Relaxed point defects in In8Te12S3 (C2/c)

Each is one defect in a periodic cell, named by the atoms that it adds and removes. Nearby atoms may have rearranged, and its site needn't be the most stable one. Unless it was free, the lattice is the bulk crystal's, which may come from another functional.

Sb in place of one Te atom (In32S12SbTe47, charge -1), loosely relaxed in r2SCAN+rVV10:
92
Lattice="-14.4234 0 -0.028 0 14.45 0 -6.9242 7.225 -14.2768" pbc="T T T"
Te -14.122 13.105 -14.15
S -10.627 7.204 -14.05
S -17.878 14.433 -14.065
Te -6.916 20.193 -14.092
Te -14.182 9.327 -13.892
Te -6.991 16.71 -13.906
In -18.925 8.673 -12.963
In -8.93 13.132 -13.017
In -11.856 15.956 -13.024
In -16.126 20.325 -13.049
Te -10.676 10.879 -12.794
In -19.336 12.732 -12.796
In -12.107 19.978 -12.779
Te -17.903 18.104 -12.738
In -15.544 16.483 -12.192
In -8.402 9.288 -12.07
Te -17.436 10.854 -12.124
Te -10.262 18.059 -12.077
Te -19.287 7.007 -10.765
Te -12.107 14.26 -10.778
Te -9.092 7.003 -10.677
Te -15.713 7.391 -10.707
Te -12.754 7.407 -10.735
S -7.005 10.825 -10.702
Te -16.366 14.255 -10.7
Te -8.467 14.65 -10.7
Te -5.471 14.617 -10.718
S -14.342 18.083 -10.618
In -5.599 9.282 -9.352
In -12.861 16.509 -9.375
Te -10.97 10.867 -9.336
Te -18.22 18.071 -9.318
In -16.143 5.341 -8.793
Te -17.747 10.875 -8.665
In -9.056 12.734 -8.698
Te -10.558 18.082 -8.672
In -9.489 8.677 -8.496
In -16.726 15.876 -8.487
In -12.276 5.895 -8.409
In -5.065 13.13 -8.362
S -17.687 7.144 -7.473
Te -14.206 9.493 -7.514
Te -7.019 16.688 -7.515
S -10.551 14.426 -7.414
Te -7.054 5.75 -7.327
Te -14.282 12.968 -7.332
Te -7.071 8.7 -6.977
Te -14.299 15.917 -6.975
S -10.8 7.243 -6.908
S -3.627 14.489 -6.854
Te -14.312 4.975 -6.771
Te -7.14 12.175 -6.799
In -16.278 8.513 -5.96
In -9.079 15.768 -5.911
In -4.611 5.792 -5.846
In -11.864 12.997 -5.826
Te -10.795 3.579 -5.674
Te -3.587 10.777 -5.662
In -12.281 8.937 -5.626
In -5.144 16.239 -5.552
Te -3.155 3.589 -4.982
Te -10.381 10.815 -4.992
In -15.747 12.373 -4.952
In -8.513 5.149 -4.944
S -7.075 3.601 -3.618
Te -12.883 7.039 -3.6
Te -15.856 7.052 -3.581
Te -9.25 7.435 -3.574
Te -4.978 7.433 -3.632
S -14.344 10.847 -3.581
Te -8.631 14.256 -3.576
Te -5.669 14.251 -3.597
Te -12.22 14.664 -3.624
Te -2.033 14.66 -3.54
Te -11.069 3.594 -2.155
In -5.756 5.186 -2.195
Te -3.886 10.825 -2.166
In -12.94 12.387 -2.226
In -9.192 1.689 -1.505
Te -3.486 3.569 -1.495
In -2.015 8.923 -1.493
Te -10.695 10.802 -1.445
In -5.218 1.305 -1.259
In -9.581 5.789 -1.346
In -12.441 8.561 -1.269
In -2.381 12.99 -1.347
Te -14.374 4.973 -0.375
Te -7.139 12.169 -0.366
Sb -7.243 8.857 -0.339
S -10.701 14.443 -0.261
Te -14.415 1.479 -0.191
S -3.48 7.244 -0.226

Sb in place of one Te atom (In32S12SbTe47, charge +1), loosely relaxed in r2SCAN+rVV10:
92
Lattice="-14.4234 0 -0.028 0 14.45 0 -6.9242 7.225 -14.2768" pbc="T T T"
Te -6.99 20.071 -14.169
S -10.602 7.143 -14.112
Te -14.13 13.076 -14.004
S -17.928 14.581 -13.957
Te -7.069 16.77 -13.97
Te -14.096 9.339 -13.863
In -9.001 13.137 -13.053
In -16.116 20.379 -13.056
In -19.033 8.418 -13.004
In -11.723 15.908 -12.903
Te -10.72 10.883 -12.821
In -19.525 12.925 -12.777
Te -17.877 18.145 -12.796
In -12.117 20 -12.766
Te -17.649 10.86 -12.375
In -8.459 9.278 -12.14
In -15.623 16.571 -12.053
Te -10.235 18.1 -12.026
Te -19.389 6.889 -10.748
Te -9.184 7.025 -10.692
Te -15.649 7.408 -10.698
Te -12.687 7.428 -10.722
S -7.095 10.828 -10.749
Te -16.193 14.229 -10.718
Te -12.041 14.223 -10.728
Te -8.603 14.615 -10.682
Te -5.64 14.716 -10.673
S -14.174 18.085 -10.726
In -5.689 9.235 -9.454
Te -17.73 10.822 -9.394
In -12.851 16.503 -9.365
Te -11.001 10.842 -9.284
Te -18.144 18.07 -9.298
Te -10.527 18.105 -8.763
In -8.98 12.602 -8.702
In -16.319 5.576 -8.618
In -9.514 8.662 -8.463
In -4.964 12.999 -8.536
In -16.667 15.858 -8.519
In -12.305 5.902 -8.384
Te -14.321 9.48 -7.481
S -10.473 14.364 -7.457
Te -6.925 16.7 -7.495
Te -7.09 5.71 -7.301
S -17.811 7.26 -7.338
Te -14.238 12.973 -7.342
Te -7.061 8.697 -7.015
S -3.515 14.318 -6.954
Te -14.267 15.932 -6.972
S -10.855 7.265 -6.884
Te -14.346 4.946 -6.792
Te -6.999 12.146 -6.847
In -9.017 15.745 -5.996
In -11.809 12.998 -5.858
Te -10.819 3.508 -5.795
In -16.314 8.548 -5.784
In -4.695 5.785 -5.742
In -4.98 15.974 -5.661
In -12.355 9.046 -5.606
Te -3.531 10.828 -5.125
In -8.625 5.12 -4.972
Te -10.327 10.817 -5.005
Te -3.251 3.562 -4.928
In -15.605 12.442 -4.919
Te -15.689 6.963 -3.567
Te -12.668 7.054 -3.594
Te -9.439 7.398 -3.557
Te -5.408 7.407 -3.604
S -14.179 10.854 -3.636
Te -5.804 14.223 -3.597
Te -8.82 14.318 -3.559
Te -12.04 14.692 -3.623
Te -1.773 14.756 -3.539
S -7.37 3.581 -3.417
Sb -4.052 10.735 -2.344
In -12.864 12.426 -2.22
In -5.855 5.135 -2.116
In -8.934 1.997 -1.674
In -2.048 8.9 -1.638
Te -3.523 3.594 -1.538
Te -10.632 10.807 -1.493
In -2.461 12.941 -1.538
Te -11.123 3.65 -1.387
In -5.17 1.271 -1.302
In -12.471 8.632 -1.269
In -9.6 5.961 -1.196
Te -14.44 5.092 -0.424
Te -7.122 12.146 -0.366
S -3.543 7.277 -0.261
S -10.57 14.53 -0.305
Te -14.48 1.382 -0.229
Te -7.193 8.839 -0.16

Sb in place of one Te atom (In32S12SbTe47, atomic moments summing to 0.6 μB), loosely relaxed in r2SCAN+rVV10:
92
Lattice="-14.4234 0 -0.028 0 14.45 0 -6.9242 7.225 -14.2768" pbc="T T T"
Te -6.948 20.153 -14.153
S -10.627 7.18 -14.091
Te -14.2 12.986 -14.044
S -17.91 14.464 -13.977
Te -7.05 16.715 -13.959
Te -14.165 9.411 -13.909
In -8.954 13.115 -13.055
In -16.136 20.389 -13.083
In -18.928 8.601 -13.027
In -11.733 15.868 -12.974
Te -10.691 10.865 -12.8
Te -17.875 18.127 -12.785
In -12.135 19.992 -12.778
In -19.441 12.754 -12.737
Te -17.463 10.865 -12.249
Te -10.241 18.073 -12.223
In -8.416 9.264 -12.11
In -15.612 16.54 -12.052
Te -19.305 6.98 -10.793
Te -12.071 14.228 -10.761
Te -9.114 6.989 -10.697
Te -15.732 7.405 -10.7
Te -12.76 7.413 -10.732
S -7.047 10.832 -10.741
Te -16.279 14.23 -10.69
Te -8.526 14.62 -10.706
Te -5.567 14.646 -10.685
S -14.182 18.075 -10.734
In -5.634 9.274 -9.404
In -12.812 16.517 -9.384
Te -10.985 10.847 -9.321
Te -18.166 18.087 -9.316
Te -17.753 10.831 -8.963
In -9.001 12.65 -8.712
Te -10.54 18.123 -8.658
In -16.346 5.582 -8.595
In -9.525 8.644 -8.497
In -16.684 15.889 -8.501
In -12.315 5.915 -8.39
In -4.995 13.034 -8.423
Te -14.328 9.473 -7.471
S -10.507 14.406 -7.469
Te -6.963 16.719 -7.495
Te -7.096 5.721 -7.298
S -17.821 7.275 -7.317
Te -14.264 12.98 -7.342
Te -7.092 8.698 -7.016
Te -14.267 15.948 -6.991
S -10.873 7.29 -6.897
S -3.538 14.4 -6.9
Te -14.357 4.95 -6.797
Te -7.077 12.179 -6.804
In -9.043 15.75 -5.976
In -11.822 12.997 -5.881
In -16.321 8.569 -5.759
Te -10.834 3.546 -5.714
In -4.713 5.824 -5.717
In -12.363 9.089 -5.592
In -5.019 16.06 -5.64
Te -3.559 10.832 -5.086
Te -10.313 10.833 -5.042
Te -3.247 3.607 -4.93
In -8.594 5.143 -4.939
In -15.625 12.446 -4.905
Te -15.658 6.963 -3.573
Te -12.568 7.071 -3.605
Te -5.473 7.436 -3.586
S -14.178 10.848 -3.648
Te -5.78 14.245 -3.6
Te -8.773 14.289 -3.577
Te -12.061 14.653 -3.635
S -7.306 3.574 -3.458
Te -9.432 7.417 -3.532
Te -1.821 14.752 -3.515
Sb -4.009 10.733 -2.267
In -12.863 12.399 -2.208
Te -11.185 3.616 -2.122
In -5.829 5.13 -2.128
In -9.026 1.971 -1.708
In -2.024 8.866 -1.625
Te -3.512 3.587 -1.518
Te -10.635 10.782 -1.468
In -2.445 12.949 -1.469
In -5.196 1.289 -1.288
In -9.695 5.785 -1.253
In -12.451 8.576 -1.228
Te -14.385 5.006 -0.401
Te -7.148 12.169 -0.378
S -3.523 7.203 -0.284
S -10.593 14.544 -0.329
Te -14.428 1.439 -0.22
Te -7.245 8.73 -0.171

One In vacancy (In31S12Te48, net moment 0.5 μB), relaxed in r2SCAN+rVV10:
91
Lattice="-14.4234 0 -0.028 -14.4234 14.45 -0.028 -6.9242 -7.225 -14.2768" pbc="T T T"
Te -14.144 -1.528 -14.187
Te -21.29 5.884 -14.136
S -25.109 7.197 -14.058
S -17.926 -0.288 -13.981
Te -14.233 -4.96 -13.943
Te -21.384 2.211 -13.914
In -30.567 5.87 -13.209
In -23.347 -1.303 -13.052
In -26.184 1.369 -12.905
Te -17.881 3.597 -12.808
In -26.545 5.443 -12.838
Te -10.632 -3.596 -12.736
In -19.787 -2.385 -12.347
In -8.29 -5.217 -12.207
Te -24.664 3.561 -12.157
Te -17.568 -4.035 -12.085
In -15.635 1.986 -12.088
Te -33.283 8.057 -11.477
Te -12.401 -0.288 -10.754
Te -19.66 0.043 -10.798
Te -22.712 0.225 -10.78
Te -27.125 7.332 -10.79
Te -30.004 7.401 -10.845
S -7.049 -3.56 -10.681
S -14.287 3.558 -10.708
Te -23.322 7 -10.721
Te -16.544 -0.231 -10.622
Te -10.936 -3.554 -9.411
In -12.847 2.043 -9.357
Te -18.22 3.707 -9.397
In -19.924 9.421 -9.261
In -9.064 -1.61 -8.771
In -16.239 5.527 -8.777
Te -24.99 3.618 -8.665
In -23.931 8.668 -8.592
Te -17.74 -3.383 -8.457
In -16.8 1.518 -8.395
In -26.7 5.864 -8.425
In -19.549 -1.158 -8.226
Te -21.43 2.251 -7.538
S -17.749 7.275 -7.52
Te -28.615 9.521 -7.53
S -10.581 0.005 -7.443
Te -21.448 5.77 -7.398
Te -14.293 -1.452 -7.32
Te -14.326 1.476 -6.98
S -25.226 7.257 -6.97
Te -21.508 8.7 -7.037
Te -7.229 -2.254 -6.798
Te -14.377 4.991 -6.83
S -18.099 0.185 -6.747
In -16.297 8.621 -5.969
In -11.83 -1.517 -5.887
In -9.082 1.323 -5.935
In -19.013 5.804 -5.926
Te -10.785 3.599 -5.632
In -26.727 8.898 -5.607
Te -18.002 10.894 -5.536
In -19.69 1.952 -5.41
Te -17.536 3.631 -5.079
Te -24.782 10.76 -5.06
In -22.903 5.175 -5.01
In -15.663 -2.003 -4.877
S -21.426 3.622 -3.721
Te -19.291 7.427 -3.659
Te -5.824 -0.167 -3.575
Te -12.076 0.126 -3.633
Te -13.03 7.008 -3.596
Te -15.989 7.093 -3.595
Te -23.496 7.463 -3.605
S -28.717 10.861 -3.595
Te -8.811 -0.149 -3.544
Te -16.245 0.317 -3.498
Te -11.081 3.594 -2.315
In -20.07 5.14 -2.258
Te -18.277 10.88 -2.217
In -27.283 12.333 -2.176
In -16.413 8.981 -1.485
Te -25.115 10.631 -1.479
Te -17.881 3.513 -1.449
In -9.658 5.809 -1.422
In -5.265 1.302 -1.252
In -9.423 1.615 -1.321
In -16.776 13.069 -1.349
In -12.427 8.331 -1.151
Te -14.366 4.952 -0.369
Te -21.551 12.108 -0.429
Te -14.369 1.516 -0.299
S -17.924 7.244 -0.27
S -10.825 -0.065 -0.198
Te -21.648 8.635 -0.204
